Relaxed structures: Fm-3m NaCl(100) on Pnma AlO2H(100)

5 cells of NaCl(100) on 6 of AlO2H(100), with [031] along [010]; the film is strained by −0.7% and −3.1% in the plane and +1.0% along its normal. The learned potential PET-MAD placed the film on the substrate, for up to three pairs of terminations. DFT then relaxed up to 6 Å on each side of the interface, with the rest of the substrate held and the rest of the film rigid, and the same atoms of each slab alone.

The interface (48 Al, 35 Cl, 48 H, 35 Na and 96 O atoms), relaxed in r2SCAN+rVV10:
262
Lattice="8.5021 0 0 0 8.719 0 0 0 51.2" pbc="T T F"
O 0.71 0.562 6.832
O 3.544 0.562 6.832
O 6.378 0.562 6.832
H 0.71 1.529 6.799
H 3.545 1.529 6.799
H 6.378 1.529 6.799
O 0.71 4.921 6.832
O 3.544 4.921 6.832
O 6.378 4.921 6.832
H 0.71 5.888 6.799
H 3.545 5.888 6.799
H 6.378 5.888 6.799
Al 2.126 4.172 7.838
Al 4.96 4.172 7.838
Al 7.795 4.172 7.838
Al 2.126 8.532 7.838
Al 4.96 8.532 7.838
Al 7.795 8.532 7.838
O 0.709 3.039 8.247
O 3.543 3.039 8.247
O 6.377 3.039 8.247
O 0.709 7.399 8.247
O 3.543 7.399 8.247
O 6.377 7.399 8.247
O 2.126 0.897 9.279
O 4.96 0.897 9.279
O 7.794 0.897 9.279
O 2.126 5.257 9.279
O 4.96 5.257 9.279
O 7.794 5.257 9.279
Al 0.709 1.977 9.748
Al 3.543 1.977 9.748
Al 6.377 1.977 9.748
Al 0.709 6.336 9.748
Al 3.543 6.336 9.748
Al 6.377 6.336 9.748
H 2.124 3.987 10.283
H 4.958 3.987 10.283
H 7.793 3.987 10.283
H 2.124 8.346 10.283
H 4.958 8.346 10.283
H 7.793 8.346 10.283
O 2.126 3.042 10.603
O 4.96 3.042 10.603
O 7.794 3.042 10.603
O 2.126 7.401 10.603
O 4.96 7.401 10.603
O 7.794 7.401 10.603
O 0.709 1.313 11.622
O 3.542 1.313 11.622
O 6.377 1.313 11.622
O 0.709 5.672 11.622
O 3.542 5.672 11.622
O 6.377 5.672 11.622
H 0.709 0.367 11.963
H 3.542 0.367 11.963
H 6.377 0.367 11.963
H 0.709 4.727 11.963
H 3.542 4.727 11.963
H 6.377 4.727 11.963
Al 2.126 2.384 12.458
Al 4.96 2.384 12.458
Al 7.794 2.384 12.458
Al 2.126 6.743 12.458
Al 4.96 6.743 12.458
Al 7.794 6.743 12.458
O 0.709 3.457 12.972
O 3.542 3.457 12.972
O 6.377 3.457 12.972
O 0.709 7.817 12.972
O 3.542 7.817 12.972
O 6.377 7.817 12.972
O 2.126 1.278 13.949
O 4.96 1.278 13.949
O 7.794 1.278 13.949
O 2.126 5.637 13.949
O 4.96 5.637 13.949
O 7.794 5.637 13.949
Al 0.709 0.204 14.463
Al 3.542 0.204 14.463
Al 6.377 0.204 14.463
Al 0.709 4.564 14.463
Al 3.542 4.564 14.463
Al 6.377 4.564 14.463
H 2.126 2.547 14.958
H 4.96 2.547 14.958
H 7.794 2.547 14.958
H 2.126 6.907 14.958
H 4.96 6.907 14.958
H 7.794 6.907 14.958
O 2.126 3.492 15.3
O 4.96 3.492 15.3
O 7.794 3.492 15.3
O 2.126 7.852 15.3
O 4.96 7.852 15.3
O 7.794 7.852 15.3
O 0.709 0.867 16.311
O 3.542 0.867 16.311
O 6.377 0.867 16.311
O 0.709 5.227 16.311
O 3.542 5.227 16.311
O 6.377 5.227 16.311
H 0.709 1.812 16.652
H 3.542 1.812 16.652
H 6.377 1.812 16.652
H 0.709 6.172 16.652
H 3.542 6.172 16.652
H 6.377 6.172 16.652
Al 2.126 4.155 17.147
Al 4.96 4.155 17.147
Al 7.794 4.155 17.147
Al 2.126 8.515 17.147
Al 4.96 8.515 17.147
Al 7.794 8.515 17.147
O 0.709 3.082 17.661
O 3.542 3.082 17.661
O 6.377 3.082 17.661
O 0.709 7.441 17.661
O 3.542 7.441 17.661
O 6.377 7.441 17.661
O 2.126 0.902 18.638
O 4.96 0.902 18.638
O 7.794 0.902 18.638
O 2.126 5.262 18.638
O 4.96 5.262 18.638
O 7.794 5.262 18.638
Al 0.709 1.976 19.152
Al 3.542 1.976 19.152
Al 6.377 1.976 19.152
Al 0.709 6.335 19.152
Al 3.542 6.335 19.152
Al 6.377 6.335 19.152
H 2.126 3.992 19.647
H 4.96 3.992 19.647
H 7.794 3.992 19.647
H 2.126 8.351 19.647
H 4.96 8.351 19.647
H 7.794 8.351 19.647
O 2.126 3.047 19.988
O 4.96 3.047 19.988
O 7.794 3.047 19.988
O 2.126 7.406 19.988
O 4.96 7.406 19.988
O 7.794 7.406 19.988
O 0.722 1.31 20.995
O 3.54 1.317 21.009
O 6.365 1.315 20.995
O 0.725 5.673 20.997
O 3.539 5.666 21.011
O 6.367 5.671 20.991
H 0.705 0.368 21.311
H 3.542 0.365 21.305
H 6.378 0.373 21.313
H 0.707 4.727 21.309
H 3.549 4.721 21.325
H 6.377 4.728 21.307
Al 2.127 2.376 21.852
Al 4.963 2.375 21.878
Al 7.793 2.376 21.861
Al 2.123 6.725 21.865
Al 4.962 6.731 21.853
Al 7.793 6.741 21.857
O 0.715 3.445 22.34
O 3.541 7.803 22.323
O 3.547 3.449 22.362
O 6.375 3.445 22.363
O 0.711 7.798 22.355
O 6.372 7.801 22.359
O 7.797 1.256 23.27
O 7.806 5.631 23.276
O 2.123 1.316 23.378
O 4.947 1.29 23.358
O 2.136 5.655 23.402
O 4.955 5.663 23.354
Al 0.696 0.184 23.79
Al 3.541 0.169 23.759
Al 6.369 0.21 23.779
Al 0.711 4.536 23.779
Al 3.55 4.525 23.82
Al 6.397 4.565 23.782
H 2.116 2.707 24.471
H 2.139 7.104 24.594
H 4.954 7.111 24.605
O 2.131 8.072 24.717
O 2.131 3.648 24.764
O 7.811 3.923 24.826
O 4.934 8.075 24.777
O 4.997 3.907 24.878
O 7.763 8.365 24.913
H 4.995 3.015 25.256
H 7.664 7.618 25.517
H 7.884 3.464 25.674
Na 4.078 8.012 27.159
Cl 4.954 1.858 27.286
Na 2.366 2.862 27.343
Cl 3.215 5.462 27.395
Na 5.717 4.478 27.504
Cl 6.678 6.997 27.504
Cl 1.539 0.232 27.648
Na 7.491 0.92 27.587
Cl 8.301 3.578 27.731
Na 0.734 6.286 27.744
Na 4.919 1.873 30.289
Cl 2.412 2.811 30.306
Cl 5.772 4.484 30.321
Na 3.248 5.413 30.302
Na 6.618 7.098 30.344
Cl 4.1 8 30.282
Na 1.561 0.193 30.358
Cl 7.462 0.993 30.362
Na 8.338 3.612 30.424
Cl 0.686 6.259 30.414
Cl 1.536 0.151 33.151
Na 7.488 1.023 33.151
Cl 4.937 1.895 33.151
Na 2.386 2.766 33.151
Cl 8.338 3.638 33.151
Na 5.787 4.51 33.151
Cl 3.237 5.382 33.151
Na 0.686 6.254 33.151
Cl 6.638 7.126 33.151
Na 4.087 7.998 33.151
Na 1.536 0.151 35.954
Cl 7.488 1.023 35.954
Na 4.937 1.895 35.954
Cl 2.386 2.766 35.954
Na 8.338 3.638 35.954
Cl 5.787 4.51 35.954
Na 3.237 5.382 35.954
Cl 0.686 6.254 35.954
Na 6.638 7.126 35.954
Cl 4.087 7.998 35.954
Cl 1.536 0.151 38.757
Na 7.488 1.023 38.757
Cl 4.937 1.895 38.757
Na 2.386 2.766 38.757
Cl 8.338 3.638 38.757
Na 5.787 4.51 38.757
Cl 3.237 5.382 38.757
Na 0.686 6.254 38.757
Cl 6.638 7.126 38.757
Na 4.087 7.998 38.757
Cl 7.493 1.023 41.546
Cl 2.392 2.766 41.546
Cl 5.793 4.51 41.546
Cl 0.691 6.254 41.546
Cl 4.092 7.998 41.546
Na 1.548 0.156 41.576
Na 4.949 1.9 41.576
Na 8.349 3.644 41.576
Na 3.248 5.388 41.576
Na 6.649 7.132 41.576
Na 7.493 1.023 44.303
Na 2.392 2.767 44.303
Na 5.793 4.511 44.303
Na 0.691 6.255 44.303
Na 4.092 7.998 44.303
Cl 1.541 0.15 44.416
Cl 4.941 1.893 44.416
Cl 8.342 3.637 44.416
Cl 3.241 5.381 44.416
Cl 6.642 7.125 44.416

The strained slab of Fm-3m NaCl(100) alone (35 Cl and 35 Na atoms), relaxed in r2SCAN+rVV10:
70
Lattice="8.5021 0 0 0 8.719 0 0 0 30.24" pbc="T T F"
Cl 1.546 0.158 6.663
Cl 4.948 1.902 6.663
Cl 8.35 3.646 6.661
Cl 3.248 5.389 6.667
Cl 6.648 7.134 6.663
Na 7.498 1.032 6.779
Na 2.398 2.776 6.781
Na 5.797 4.519 6.778
Na 0.698 6.262 6.778
Na 4.098 8.005 6.776
Na 1.544 0.16 9.49
Cl 7.496 1.03 9.526
Na 4.946 1.902 9.489
Cl 2.395 2.774 9.528
Na 8.347 3.646 9.49
Cl 5.797 4.517 9.526
Na 3.247 5.391 9.494
Cl 0.693 6.261 9.527
Na 6.646 7.135 9.485
Cl 4.094 8.005 9.524
Cl 1.54 0.16 12.313
Na 7.491 1.032 12.313
Cl 4.941 1.904 12.313
Na 2.39 2.776 12.313
Cl 8.341 3.648 12.313
Na 5.791 4.52 12.313
Cl 3.24 5.392 12.313
Na 0.69 6.264 12.313
Cl 6.641 7.136 12.313
Na 4.09 8.007 12.313
Na 1.54 0.16 15.116
Cl 7.491 1.032 15.116
Na 4.941 1.904 15.116
Cl 2.39 2.776 15.116
Na 8.341 3.648 15.116
Cl 5.791 4.52 15.116
Na 3.24 5.392 15.116
Cl 0.69 6.264 15.116
Na 6.641 7.136 15.116
Cl 4.09 8.007 15.116
Cl 1.54 0.16 17.919
Na 7.491 1.032 17.919
Cl 4.941 1.904 17.919
Na 2.39 2.776 17.919
Cl 8.341 3.648 17.919
Na 5.791 4.52 17.919
Cl 3.24 5.392 17.919
Na 0.69 6.264 17.919
Cl 6.641 7.136 17.919
Na 4.09 8.007 17.919
Na 1.551 0.166 20.738
Cl 7.497 1.032 20.708
Na 4.952 1.91 20.738
Cl 2.395 2.776 20.708
Na 8.353 3.654 20.738
Cl 5.796 4.52 20.708
Na 3.252 5.397 20.738
Cl 0.695 6.264 20.708
Na 6.653 7.141 20.738
Cl 4.096 8.007 20.708
Na 7.497 1.033 23.465
Na 2.395 2.777 23.465
Na 5.796 4.52 23.465
Na 0.695 6.264 23.465
Na 4.096 8.008 23.465
Cl 1.544 0.159 23.579
Cl 4.945 1.903 23.579
Cl 8.346 3.647 23.579
Cl 3.245 5.391 23.579
Cl 6.646 7.134 23.579
